Relaxed point defects in SiO2 (C2/c)

Each is one defect in a periodic cell, named by the atoms that it adds and removes. Nearby atoms may have rearranged, and its site needn't be the most stable one. Unless it was free, the lattice is the bulk crystal's, which may come from another functional.

One interstitial As atom (AsO64Si32, charge -3), loosely relaxed in r2SCAN:
97
Lattice="7.0933 6.1981 -6.2056 7.0933 -6.1981 -6.2056 -7.2033 6.1981 -6.2057" pbc="T T T"
Si 4.186 8.046 -16.072
O 4.891 4.616 -15.798
O 7.034 3.105 -15.484
O 7.148 5.78 -15.259
Si 6.284 4.437 -14.993
O 2.667 4.519 -14.413
O 11.6 1.689 -14.061
O 4.348 1.535 -13.924
O 5.997 4.309 -13.412
As 2.952 9.549 -12.986
Si 12.389 1.138 -12.757
O 6.745 1.491 -12.818
Si 2.386 4.543 -12.8
O 3.34 6.965 -12.822
Si 1.726 7.399 -12.699
Si 5.194 1.031 -12.648
O 1.346 5.728 -12.457
O 8.802 3.094 -12.384
O 1.655 3.157 -12.385
O 9.163 0.514 -12.329
O 5.612 6.635 -12.229
Si 5.363 5.043 -12.097
Si 4.544 7.955 -12.118
O 2.003 0.559 -12.028
Si 8.114 1.714 -11.981
O 3.814 4.535 -12.014
Si 0.987 1.781 -11.917
O 0.119 10.927 -11.934
O 11.822 1.818 -11.427
O 4.607 1.7 -11.308
O 0.989 7.952 -11.323
O 6.106 4.493 -10.781
O -0.964 4.578 -10.85
O 2.235 -1.461 -10.608
O 4.222 8.005 -10.486
O 7.766 1.647 -10.419
O 0.55 1.883 -10.346
O 8.494 4.375 -9.906
Si 0.71 7.974 -9.757
Si 4.263 1.742 -9.734
O 1.413 4.634 -9.656
O 4.793 -1.62 -9.65
O 10.475 0.527 -9.576
Si -0.142 5.074 -9.554
Si 3.25 -1.094 -9.477
Si 10.561 -1.085 -9.528
Si 7.045 4.966 -9.515
O 3.539 3.12 -9.362
O -0.228 6.683 -9.389
O 3.303 0.526 -9.295
O 7.148 -0.584 -9.245
O -3.527 5.694 -9.235
O 3.729 5.758 -9.212
Si 7.147 1.028 -9.072
Si 3.652 7.381 -9.142
Si -0.034 1.196 -9.012
Si -3.602 7.281 -9.022
Si 6.189 -1.828 -8.862
O -1.587 1.649 -8.921
O 5.633 1.563 -8.906
Si 2.822 4.465 -8.89
O 2.099 7.812 -8.931
O 6.298 4.292 -8.235
O -0.75 4.365 -8.245
O 2.738 -1.768 -8.108
O 7.968 1.461 -7.796
O 0.833 1.694 -7.733
O 5.945 -1.825 -7.261
O 2.59 4.392 -7.291
O 6.865 -4.684 -6.627
Si -0.965 4.354 -6.639
Si 6.046 4.448 -6.648
Si 2.437 -1.726 -6.535
O 3.174 1.579 -6.535
Si 1.609 1.168 -6.414
O 5.058 5.736 -6.447
O 1.485 -0.441 -6.264
O -1.943 5.616 -6.293
O -1.332 2.899 -6.112
O 5.27 3.125 -6.146
O 5.497 0.494 -6.049
Si -5.367 5.105 -6.038
Si 1.974 5.097 -5.981
Si 5.392 -1.117 -5.922
O 0.424 4.719 -5.889
O 3.836 -1.513 -5.768
Si 4.552 1.768 -5.705
O 1.066 1.861 -5.077
O 2.72 4.563 -4.655
O 4.271 1.796 -4.117
O 3.534 -2.998 -3.461
Si 0.702 1.732 -3.508
O -0.17 0.4 -3.262
O -0.157 3.019 -3.076
O 2.102 1.693 -2.697
Si 2.671 -1.791 -2.586
O 1.62 -0.86 -1.55

One interstitial As atom (AsO64Si32, charge -1), loosely relaxed in r2SCAN:
97
Lattice="7.0933 6.1981 -6.2056 7.0933 -6.1981 -6.2056 -7.2033 6.1981 -6.2057" pbc="T T T"
Si 4.196 7.928 -15.915
O 4.861 4.639 -15.796
O 7.224 5.755 -15.566
Si 6.31 4.487 -15.087
O 4.273 1.656 -13.916
O 11.481 1.818 -13.872
O 6.24 4.526 -13.495
Si 2.36 4.37 -13.2
O 1.483 5.688 -12.853
O 3.917 4.538 -12.825
O 3.143 7.852 -12.757
Si 12.317 1.162 -12.654
O 6.615 1.667 -12.733
Si 1.622 7.302 -12.707
Si 5.068 1.226 -12.577
O 1.706 3.082 -12.512
O 8.951 0.524 -12.406
O 8.813 3.124 -12.384
O 5.573 6.774 -12.37
O 1.884 0.464 -12.249
Si 5.43 5.119 -12.162
O 0.285 10.763 -12.217
Si 0.959 1.77 -11.981
Si 8.037 1.793 -11.976
Si 4.528 7.94 -11.892
O 0.919 7.873 -11.374
O 11.688 1.734 -11.294
O 4.433 1.959 -11.283
O 6.493 4.484 -11.047
O -1.08 4.583 -10.78
As 3.555 5.357 -10.829
O 7.819 1.771 -10.379
O 0.67 1.88 -10.402
O 4.319 8.071 -10.268
Si 0.643 7.967 -9.789
Si 4.203 1.74 -9.688
O 4.912 -1.613 -9.594
Si 10.513 -1.141 -9.647
O 8.594 4.638 -9.58
Si 7.03 5.018 -9.636
Si 3.36 -1.177 -9.549
O 3.275 0.429 -9.484
O 1.165 4.48 -9.492
O 10.434 0.463 -9.362
Si -0.307 5.076 -9.446
O -0.28 6.699 -9.366
O -0.123 9.326 -9.429
O -3.61 3.1 -9.307
O 7.027 -3.142 -9.246
O 7.253 -0.501 -9.176
O -3.38 5.751 -9.228
Si 7.182 1.115 -9.056
Si 0.052 1.157 -9.099
Si -3.557 7.357 -9.058
O 5.621 1.511 -8.951
O 3.445 2.932 -8.977
Si 3.573 7.475 -8.958
O 2.029 7.933 -8.96
O -1.497 1.588 -8.926
Si 2.686 4.367 -8.901
Si 6.315 -1.775 -8.813
O 3.613 5.851 -8.748
O 9.62 -1.973 -8.594
O 6.284 4.345 -8.366
O 2.682 -1.781 -8.224
O -1.045 4.51 -8.131
O 0.863 1.621 -7.789
O 7.991 1.681 -7.777
O 2.319 4.318 -7.298
O 6.064 -1.785 -7.214
O -4.499 4.443 -7.245
Si 6.064 4.431 -6.765
O 6.773 -4.598 -6.578
Si 2.435 -1.725 -6.631
O 3.18 1.588 -6.516
Si -1.2 4.519 -6.525
Si 1.623 1.18 -6.442
O 5.175 5.742 -6.413
O 1.546 -0.426 -6.267
O 5.319 3.119 -6.23
O -1.886 3.16 -6.072
O -2.112 5.819 -6.137
O 5.491 0.497 -6.028
Si -5.269 5.043 -5.971
Si 1.779 5.105 -6.04
O 3.842 -1.575 -5.852
Si 5.385 -1.117 -5.914
O 0.225 4.713 -5.781
Si 4.567 1.799 -5.732
O 0.979 1.893 -5.145
O 2.748 4.671 -4.836
O -4.538 4.492 -4.64
O 4.285 1.892 -4.138
Si 0.683 1.742 -3.563
O -0.24 0.434 -3.294
O 2.068 1.492 -2.762
Si 2.91 -1.735 -2.635

One interstitial As atom (AsO64Si32, charge +1), loosely relaxed in r2SCAN:
97
Lattice="7.0933 6.1981 -6.2056 7.0933 -6.1981 -6.2056 -7.2033 6.1981 -6.2057" pbc="T T T"
Si 4.177 7.964 -16.036
O 4.913 4.682 -15.944
O 7.193 5.742 -15.245
Si 6.277 4.421 -15.115
O 2.729 4.417 -14.454
O 11.605 1.697 -14.088
O 4.254 1.509 -13.868
O 5.921 4.13 -13.565
Si 2.402 4.449 -12.873
O 3.3 7.696 -12.931
Si 12.265 1.11 -12.739
O 6.565 1.326 -12.678
Si 1.727 7.35 -12.749
Si 4.999 0.956 -12.555
O 1.579 3.148 -12.454
O 1.518 5.773 -12.491
O 5.575 6.492 -12.536
O 1.89 0.531 -12.4
O 9.018 0.467 -12.399
O 8.576 3.065 -12.42
Si 5.353 4.902 -12.278
O 0.096 10.951 -12.19
O 3.788 4.565 -12.059
Si 4.716 7.788 -12.118
Si 7.99 1.647 -11.972
Si 0.928 1.774 -11.961
O 1.28 8.265 -11.457
O 11.566 1.755 -11.438
O 4.373 1.584 -11.216
O 6.101 4.449 -10.938
O -1.04 4.524 -10.769
O 4.464 7.75 -10.519
O 7.823 1.613 -10.372
O 0.778 1.746 -10.362
O 2.377 -1.468 -10.2
O 8.539 4.556 -10.229
Si 0.82 8.061 -9.879
O 1.39 4.531 -9.725
Si 7.014 4.963 -9.722
O -0.066 6.732 -9.701
Si 10.558 -1.115 -9.576
Si 4.252 1.741 -9.61
Si -0.107 5.112 -9.601
O 4.907 -1.535 -9.52
O -0.018 9.342 -9.458
O 10.449 0.497 -9.439
O -3.406 5.81 -9.396
O 3.584 3.134 -9.251
Si 3.713 7.318 -9.151
O 6.968 -3.18 -9.131
Si 3.436 -1.033 -9.054
Si 0.043 1.157 -9.052
O -1.496 1.65 -9.079
O 3.651 5.713 -9.138
Si -3.546 7.396 -9.077
O 2.219 7.943 -9.092
O 3.326 0.563 -8.99
Si 7.203 1.055 -9.005
O 7.26 -0.565 -8.926
O 5.683 1.559 -8.904
Si 2.738 4.418 -8.843
Si 6.266 -1.821 -8.661
O 6.42 4.262 -8.39
O -0.726 4.653 -8.192
O -5.161 4.728 -7.932
O 2.964 -1.808 -7.777
O 8.063 1.668 -7.782
O 0.795 1.734 -7.744
O 2.366 4.328 -7.277
O 5.815 -1.889 -7.109
Si 5.96 4.412 -6.84
Si -1.045 4.403 -6.646
O 4.993 5.688 -6.573
O 6.731 -4.685 -6.502
Si -5.53 5.182 -6.47
Si 1.515 1.212 -6.397
O 3.06 1.663 -6.36
O -1.615 2.928 -6.384
Si 2.302 -1.756 -6.317
O 1.409 -0.403 -6.293
O 5.293 3.056 -6.314
O -2.237 5.49 -6.242
O 5.317 0.42 -5.988
Si 1.82 5.061 -5.96
Si 5.227 -1.187 -5.781
Si 4.51 1.802 -5.685
O 0.25 4.688 -5.735
O 3.679 -1.639 -5.425
As -4.068 3.868 -5.352
O 0.795 1.894 -5.121
O 2.644 4.58 -4.664
O 4.386 1.988 -4.077
Si 0.657 1.748 -3.519
O -0.142 0.36 -3.231
O 3.571 -3.08 -3.129
Si 2.811 -1.672 -3.126
O 2.104 1.625 -2.814

One interstitial As atom (AsO64Si32, charge +3), loosely relaxed in r2SCAN:
97
Lattice="7.0933 6.1981 -6.2056 7.0933 -6.1981 -6.2056 -7.2033 6.1981 -6.2057" pbc="T T T"
Si 4.324 8.015 -16.157
O 5.041 4.654 -16.045
O 7.357 5.797 -15.61
Si 6.438 4.503 -15.255
O 2.85 4.404 -14.666
O 4.258 1.707 -13.879
O 6.235 4.438 -13.655
Si 2.797 4.254 -13.105
Si 12.501 1.151 -12.787
O 3.152 7.498 -12.834
Si 5.043 1.172 -12.557
O 6.577 1.65 -12.607
O 1.995 2.909 -12.571
O 1.586 5.368 -12.565
Si 1.61 7.124 -12.631
O 2.075 0.21 -12.394
O 5.592 6.679 -12.407
O 8.709 3.158 -12.254
Si 5.626 5.063 -12.306
O 8.905 0.529 -12.193
O 4.072 4.542 -12.233
O 0.354 10.61 -12.18
Si 1.21 1.489 -12.118
Si 4.537 7.847 -12.026
Si 7.977 1.806 -11.817
As 0.422 4.02 -11.648
O 11.91 1.956 -11.524
O 4.339 1.831 -11.27
O 1.021 7.532 -11.211
O 6.337 4.531 -10.969
O -1.144 4.887 -10.741
O 0.888 1.833 -10.543
O 4.214 7.85 -10.459
O 7.741 1.827 -10.215
Si 10.703 -1.098 -9.789
O 1.14 4.638 -9.79
O 10.609 0.512 -9.672
Si 4.104 1.712 -9.682
Si 0.763 7.957 -9.667
O 8.616 4.682 -9.631
Si 7.042 5.033 -9.603
Si 3.266 -1.232 -9.471
O 0.081 9.375 -9.549
O 4.81 -1.717 -9.367
O 3.202 0.387 -9.412
O 3.268 3.033 -9.265
Si -0.368 5.265 -9.295
Si 0.16 1.19 -9.182
O -1.367 1.689 -9.151
O 3.569 5.656 -9.226
O 7.049 -3.133 -9.103
O 7.139 -0.508 -9.109
O -3.355 5.753 -9.124
O -0.286 6.829 -9.096
Si 3.641 7.281 -9.084
Si 7.046 1.111 -8.963
Si -3.561 7.369 -9.024
O 5.494 1.563 -8.868
Si 2.613 4.42 -8.869
O 2.134 7.822 -8.844
Si 6.268 -1.801 -8.734
O 6.353 4.303 -8.339
O 2.497 -1.817 -8.188
O -0.898 4.422 -8.09
O 4.589 7.791 -7.886
O 0.857 1.719 -7.835
O 7.875 1.442 -7.604
O 2.102 4.497 -7.369
O -4.483 4.137 -7.306
O 6.096 -1.739 -7.023
O 7.001 -4.617 -6.687
Si 6.133 4.402 -6.743
Si 2.254 -1.698 -6.604
O 3.064 1.699 -6.48
Si -1.212 4.457 -6.483
Si 1.516 1.245 -6.431
O 5.331 5.762 -6.371
O 1.382 -0.369 -6.283
O -1.959 3.088 -6.172
O 5.223 3.198 -6.235
O -2.145 5.751 -6.213
O 5.377 0.621 -6.116
Si -5.173 4.786 -6.01
Si 5.152 -0.928 -5.918
Si 1.702 5.117 -5.931
O 3.689 -1.478 -5.846
Si 4.456 1.916 -5.713
O 0.17 4.65 -5.668
O 0.85 1.936 -5.129
O 2.73 4.553 -4.818
O -4.463 4.363 -4.628
O 4.297 1.89 -4.106
Si 0.661 1.756 -3.531
O 3.678 -3.05 -3.303
O -0.243 0.442 -3.243
O 2.072 1.55 -2.756
Si 2.926 -1.783 -2.685

One interstitial As atom (AsO64Si32, charge -2, atomic moments summing to 0.6 μB), loosely relaxed in r2SCAN:
97
Lattice="7.0933 6.1981 -6.2056 7.0933 -6.1981 -6.2056 -7.2033 6.1981 -6.2057" pbc="T T T"
Si 4.151 8.027 -16.06
O 4.905 4.616 -15.832
O 7.045 3.118 -15.499
O 7.135 5.804 -15.275
Si 6.287 4.449 -15.016
O 2.675 4.464 -14.44
O 11.583 1.664 -14.037
O 5.964 4.32 -13.44
O 6.756 1.491 -12.791
Si 2.375 4.415 -12.845
Si 12.377 1.104 -12.743
O 3.155 7.159 -12.706
Si 5.205 1.036 -12.635
Si 1.552 7.153 -12.621
O 1.261 5.554 -12.491
O 1.699 3.04 -12.412
O 8.774 3.115 -12.384
O 9.188 0.544 -12.296
O 5.49 6.666 -12.327
Si 5.318 5.071 -12.151
Si 4.526 8.021 -12.082
O 1.968 0.491 -11.983
Si 8.122 1.73 -11.952
O 3.768 4.582 -12.047
O 0.164 10.806 -11.978
Si 0.962 1.719 -11.898
O 11.807 1.77 -11.405
O 4.603 1.719 -11.308
O 0.974 7.947 -11.339
O -1.001 4.555 -10.809
O 6.069 4.553 -10.831
O 2.281 -1.545 -10.622
O 4.236 8.044 -10.457
O 7.787 1.682 -10.377
O 0.523 1.897 -10.342
O 8.481 4.49 -9.962
Si 4.264 1.742 -9.73
O 10.503 3.147 -9.689
O 1.411 4.639 -9.689
Si 0.7 7.974 -9.747
O 4.836 -1.595 -9.639
Si 7.006 5.014 -9.578
Si 3.277 -1.11 -9.481
Si 10.573 -1.107 -9.542
O 10.465 0.504 -9.513
Si -0.145 5.063 -9.537
O 3.536 3.12 -9.359
O -0.233 6.68 -9.409
O 6.989 -3.14 -9.261
O 3.303 0.514 -9.322
O -3.504 5.719 -9.321
O 3.73 5.762 -9.244
O 7.183 -0.544 -9.137
Si 3.652 7.382 -9.133
Si 7.161 1.07 -9.031
Si -0.061 1.222 -9.001
Si -3.576 7.303 -9.048
O 5.637 1.579 -8.891
O -1.615 1.694 -8.905
Si 2.817 4.472 -8.908
O 2.094 7.806 -8.944
Si 6.215 -1.81 -8.824
O 6.327 4.304 -8.283
O -0.702 4.376 -8.194
O 2.758 -1.783 -8.116
O 8.006 1.531 -7.737
O 0.816 1.718 -7.73
O -2.733 7.708 -7.72
O 2.569 4.426 -7.311
O 5.931 -1.855 -7.229
As -3.814 3.571 -6.84
Si 6.068 4.411 -6.691
O 6.852 -4.721 -6.618
Si -0.913 4.365 -6.584
Si 2.423 -1.72 -6.549
O 3.18 1.564 -6.547
Si 1.61 1.176 -6.426
O 5.091 5.696 -6.446
O 1.465 -0.433 -6.312
O -1.916 5.62 -6.252
O 5.288 3.087 -6.219
O 5.503 0.47 -6.03
O -1.271 2.916 -6.016
Si -5.347 5.055 -6.02
Si 1.999 5.125 -5.98
Si 5.368 -1.144 -5.895
O 3.809 -1.52 -5.754
O 0.452 4.765 -5.829
Si 4.558 1.759 -5.722
O 1.078 1.853 -5.077
O 2.756 4.56 -4.678
O 4.292 1.843 -4.13
Si 0.714 1.752 -3.507
O -0.196 0.44 -3.254
Si 2.68 -1.732 -2.682
O 2.115 1.671 -2.698
O 1.686 -0.923 -1.536

One interstitial As atom (AsO64Si32, atomic moments summing to 0.6 μB), loosely relaxed in r2SCAN:
97
Lattice="7.0933 6.1981 -6.2056 7.0933 -6.1981 -6.2056 -7.2033 6.1981 -6.2057" pbc="T T T"
Si 4.13 7.938 -15.952
O 4.915 4.693 -15.939
O 7.234 5.717 -15.344
Si 6.285 4.418 -15.121
O 2.73 4.337 -14.493
O 4.341 1.623 -13.967
O 11.463 1.717 -14.015
O 5.956 4.267 -13.546
Si 2.391 4.438 -12.915
O 3.225 7.63 -12.885
O 6.727 1.477 -12.848
Si 5.173 1.055 -12.71
Si 12.193 1.138 -12.696
Si 1.634 7.33 -12.742
O 1.462 5.73 -12.615
O 8.756 3.106 -12.45
O 9.097 0.48 -12.367
O 1.551 3.167 -12.449
O 5.514 6.57 -12.379
O 1.802 0.603 -12.32
Si 5.338 4.969 -12.239
O 3.774 4.578 -12.094
O 0.044 10.988 -12.129
Si 8.09 1.708 -12.015
Si 4.608 7.88 -12.048
Si 0.833 1.838 -11.945
O 4.574 1.712 -11.372
O 1.008 8.018 -11.422
O 11.564 1.766 -11.349
O 6.102 4.451 -10.923
O -0.968 4.486 -10.814
O 7.778 1.662 -10.43
O 4.365 7.863 -10.441
O 0.611 1.856 -10.349
O 8.539 4.51 -10.103
O 2.4 -2.054 -9.873
Si 4.255 1.716 -9.792
O 1.466 4.65 -9.79
Si 0.688 7.949 -9.834
Si 7.006 4.979 -9.702
Si 10.551 -1.144 -9.591
Si -0.087 5.047 -9.599
O 4.952 -1.511 -9.516
O 3.243 0.49 -9.477
O -0.247 6.658 -9.531
O 10.379 0.464 -9.43
O 3.554 3.084 -9.354
O -0.113 9.261 -9.401
O -3.413 5.785 -9.309
O -3.65 3.099 -9.219
O 3.769 5.693 -9.159
O 7 -3.165 -9.142
Si 3.435 -1.075 -9.133
Si 7.181 1.073 -9.054
Si 3.638 7.307 -9.115
Si -3.543 7.39 -9.092
O 7.295 -0.548 -8.992
Si -0.004 1.132 -9.046
O -1.568 1.53 -8.968
O 5.622 1.494 -8.952
O 2.078 7.716 -9.042
Si 2.801 4.421 -8.909
Si 6.303 -1.798 -8.681
O 6.395 4.321 -8.356
O -0.614 4.36 -8.253
O 8.019 1.685 -7.813
O -5.158 4.76 -7.779
O 0.786 1.647 -7.739
O 3.143 -1.354 -7.618
O 2.422 4.345 -7.338
O 5.875 -1.883 -7.124
Si 5.936 4.447 -6.805
Si -0.988 4.378 -6.694
O 6.654 -4.632 -6.525
O 3.098 1.589 -6.516
O -2.018 5.625 -6.463
O 4.951 5.713 -6.53
Si 1.536 1.199 -6.389
O -1.594 2.938 -6.33
O 5.266 3.068 -6.336
Si -5.54 5.223 -6.3
Si 2.397 -1.666 -6.241
O 1.387 -0.397 -6.11
O 5.365 0.416 -5.998
Si 1.879 5.064 -6.004
Si 5.279 -1.193 -5.792
Si 4.51 1.776 -5.758
O 0.317 4.692 -5.797
O 3.759 -1.649 -5.334
As -4.037 3.929 -5.334
O 0.921 1.968 -5.112
O 2.691 4.552 -4.712
O 4.285 1.95 -4.165
Si 0.688 1.764 -3.526
O -0.146 0.389 -3.296
Si 2.792 -1.688 -2.972
O 2.101 1.588 -2.765

One interstitial As atom (AsO64Si32, charge +2, atomic moments summing to 0.6 μB), loosely relaxed in r2SCAN:
97
Lattice="7.0933 6.1981 -6.2056 7.0933 -6.1981 -6.2056 -7.2033 6.1981 -6.2057" pbc="T T T"
O 5.142 4.706 -16.136
Si 4.316 7.98 -16.114
O 7.416 5.79 -15.524
Si 6.483 4.49 -15.266
O 3.053 4.19 -14.73
O 4.26 1.626 -13.866
O 6.208 4.402 -13.674
Si 2.8 4.297 -13.171
O 1.817 5.583 -12.944
O 3.22 7.773 -12.895
Si 12.441 1.102 -12.77
Si 1.718 7.217 -12.762
O 6.585 1.558 -12.671
O 1.933 2.977 -12.637
Si 5.032 1.147 -12.528
O 2.079 0.301 -12.405
O 5.56 6.656 -12.428
O 8.623 3.172 -12.288
Si 5.593 5.037 -12.322
O 8.98 0.56 -12.23
O 4.066 4.486 -12.232
O 0.337 10.716 -12.193
Si 1.169 1.571 -12.109
Si 4.576 7.882 -12.016
Si 7.967 1.778 -11.865
As 0.323 4.083 -11.669
O 11.812 1.875 -11.503
O 1.106 7.552 -11.31
O 4.386 1.868 -11.246
O 6.328 4.53 -10.984
O -1.298 4.744 -10.636
O 0.969 1.772 -10.505
O 4.21 7.809 -10.459
O 7.697 1.751 -10.275
Si 10.784 -1.141 -9.786
Si 0.769 7.931 -9.775
Si 4.115 1.734 -9.665
O 1.082 4.572 -9.681
O 10.636 0.461 -9.556
O 8.593 4.643 -9.64
Si 7.027 5.034 -9.617
O 0.107 9.362 -9.589
Si 3.272 -1.222 -9.475
O 4.805 -1.751 -9.397
O 3.248 0.392 -9.382
Si -0.412 5.235 -9.288
O -0.32 6.815 -9.263
Si 0.198 1.194 -9.177
O -1.336 1.692 -9.176
O 3.259 3.028 -9.236
O 3.528 5.63 -9.222
O -3.386 5.744 -9.177
O 7.051 -3.122 -9.08
Si 3.612 7.25 -9.09
O 7.088 -0.492 -8.979
Si -3.571 7.359 -9.02
Si 7.043 1.135 -8.947
Si 2.565 4.4 -8.85
O 2.101 7.793 -8.881
O 5.499 1.612 -8.837
Si 6.229 -1.814 -8.684
O 6.332 4.324 -8.346
O 2.519 -1.818 -8.182
O -0.932 4.524 -7.994
O 4.547 7.766 -7.88
O 0.863 1.756 -7.819
O 7.926 1.608 -7.676
O -4.491 4.222 -7.301
O 2.131 4.463 -7.322
O 5.962 -1.829 -6.99
O 6.945 -4.727 -6.661
Si 6.115 4.401 -6.746
Si 2.21 -1.694 -6.61
O 3.088 1.678 -6.466
Si 1.526 1.264 -6.426
Si -1.174 4.505 -6.386
O 5.216 5.706 -6.399
O 1.354 -0.351 -6.304
O 5.302 3.127 -6.228
O -2.172 5.739 -6.069
O 5.367 0.545 -6.042
O -1.796 3.087 -6.05
Si -5.185 4.887 -6.016
Si 1.756 5.149 -5.919
O 3.603 -1.498 -5.787
Si 5.087 -1 -5.835
Si 4.483 1.88 -5.693
O 0.217 4.751 -5.6
O 0.873 1.962 -5.121
O 2.784 4.579 -4.819
O -4.49 4.422 -4.634
O 4.289 1.907 -4.089
Si 0.659 1.769 -3.525
O 3.651 -3.092 -3.251
O -0.245 0.446 -3.281
O 2.061 1.527 -2.756
Si 2.909 -1.789 -2.689
